Relaxed structures: Pnma ZrPtGe(001) on P63mc AlN(10-10)

4 cells of ZrPtGe(001) on 7 of AlN(10-10), with [120] along [1-21-6]; the film is strained by +1.8% and −0.2% in the plane and −0.5% along its normal. The learned potential PET-MAD placed the film on the substrate, for up to three pairs of terminations. DFT then relaxed up to 6 Å on each side of the interface, with the rest of the substrate held and the rest of the film rigid, and the same atoms of each slab alone.

The strained slab of Pnma ZrPtGe(001) alone (24 Ge, 24 Pt and 24 Zr atoms), relaxed in r2SCAN+rVV10:
72
Lattice="3.1016 9.9436 0 -9.3047 4.9718 0 0 0 24" pbc="T T F"
Ge -0.921 4.586 6.769
Ge -8.675 5.829 6.769
Ge -2.472 8.315 6.769
Ge -4.023 12.044 6.769
Zr -1.775 2.059 7.346
Zr -3.326 5.787 7.346
Zr -4.877 9.517 7.346
Zr -6.428 13.245 7.346
Zr -6.658 4.462 8.162
Zr -0.455 6.948 8.162
Zr -8.209 8.191 8.162
Zr -2.005 10.677 8.162
Ge -4.082 3.31 8.451
Ge -5.633 7.039 8.451
Ge 0.571 9.525 8.451
Ge -7.183 10.768 8.451
Pt -0.131 0.543 9.222
Pt -1.682 4.272 9.222
Pt -3.233 8.001 9.222
Pt -4.783 11.73 9.222
Pt -2.708 1.683 10.071
Pt -4.258 5.412 10.07
Pt 1.945 7.898 10.071
Pt -5.809 9.141 10.071
Ge -0.252 2.673 10.517
Ge -1.802 6.402 10.517
Ge -3.353 10.131 10.517
Ge -4.904 13.859 10.517
Zr 0.761 5.254 10.921
Zr -6.993 6.497 10.921
Zr -0.79 8.983 10.921
Zr -2.341 12.712 10.921
Zr -2.429 3.976 12.01
Zr -3.98 7.705 12.01
Zr 2.224 10.191 12.01
Zr -5.53 11.434 12.009
Ge -4.974 5.126 12.513
Ge 1.229 7.612 12.513
Ge -6.525 8.855 12.513
Ge -0.322 11.341 12.513
Pt 0.411 2.946 12.89
Pt -7.343 4.189 12.89
Pt -1.139 6.675 12.89
Pt -2.69 10.403 12.89
Pt -4.634 3.079 14.078
Pt 1.569 5.565 14.078
Pt -6.184 6.808 14.078
Pt 0.019 9.294 14.078
Ge -0.841 4.61 14.202
Ge -8.595 5.853 14.202
Ge -2.392 8.339 14.202
Ge -3.943 12.068 14.202
Zr -1.884 2.001 14.772
Zr -3.435 5.729 14.772
Zr -4.986 9.458 14.772
Zr -6.536 13.187 14.772
Zr -6.693 4.441 15.929
Zr -0.49 6.926 15.929
Zr -8.244 8.169 15.929
Zr -2.041 10.655 15.929
Pt -0.044 0.606 16.493
Pt -1.594 4.335 16.493
Pt -3.145 8.064 16.493
Pt -4.696 11.793 16.493
Ge -4.299 3.233 16.693
Ge -5.849 6.962 16.693
Ge 0.354 9.448 16.693
Ge -7.4 10.691 16.693
Pt -2.454 1.809 17.284
Pt -4.005 5.538 17.284
Pt 2.198 8.024 17.284
Pt -5.556 9.267 17.284
